Computed properties of Cd4Bi3SbO14 (C2/m)

This crystal was built from Ca2Bi2O7 (Imma; itself a constructed crystal) by replacing 25% of the Bi by Sb in an ordered pattern, then replacing Ca by Cd.

r2SCAN: meta-GGA DFT (VASP), gave the structure
HSE06: hybrid DFT (VASP), at the r2SCAN geometry
PBEsol: plane-wave DFT (VASP), relaxed for itself
SevenNet-l3i5: machine-learned potential, relaxed for itself

Computing times, on virtual CPUs of a shared Intel Xeon server
Method | k-points | One run
r2SCAN (VASP) | 6×6×6 | not given
r2SCAN (GPAW) | 6×6×6 | 45 min on 8 CPUs
PBEsol (VASP) | 6×6×6 | not given
rMS-RPBEl (VASP) | 6×6×6 | not given
HSE06 (VASP) | 3×3×3 | not given
SevenNet-l3i5 | n/a | 1.4 s on 1 CPU
One run is the wall time to compute the 22-atom cell from scratch, at fixed geometry with those k-points, plus any analysis of its bands, orbitals and charges, which differs between methods.

Spin-orbit coupling is left out of the properties listed below, though the crystal holds Bi and Sb.

Property | Method and value
Band gap (eV) | r2SCAN gives 0.06, HSE06 gives 0.96, PBEsol gives 0.00
Formation energy (eV/atom) | r2SCAN gives −1.173, PBEsol gives −1.064, SevenNet-l3i5 gives −0.988
Volume per atom (Å³) | r2SCAN gives 13.55, PBEsol gives 13.53, SevenNet-l3i5 gives 14.14
Bulk modulus (GPa) | SevenNet-l3i5 gives 117

The r2SCAN gap is so narrow that the bands may be crossed or inverted. In GPAW, r2SCAN gives a band gap of 0.14 eV.

At 0 K, SevenNet-l3i5 finds it unstable, with imaginary vibration at the zone centre (down to 29i cm⁻¹).

The crystal is monoclinic, C2/m (No. 12), with a = 12.888 Å, b = 7.527 Å, c = 7.501 Å, β = 125.0°. Its sites are O 4i (0.2201, 0, 0.074), 4i (0.5928, 0, 0.328), 4i (0.1010, 0, 0.354), 8j (0.1135, 0.301, 0.054), 8j (0.3783, 0.278, 0.335); Cd 2d (0, 1/2, 1/2), 2a (0, 0, 0), 4f (1/4, 1/4, 1/2); Sb 2b (0, 1/2, 0); Bi 2c (0, 0, 1/2), 4e (1/4, 1/4, 0). Bi has 6 O at 2.06 to 2.14 Å; Sb has 6 O at 1.97 to 2.03 Å.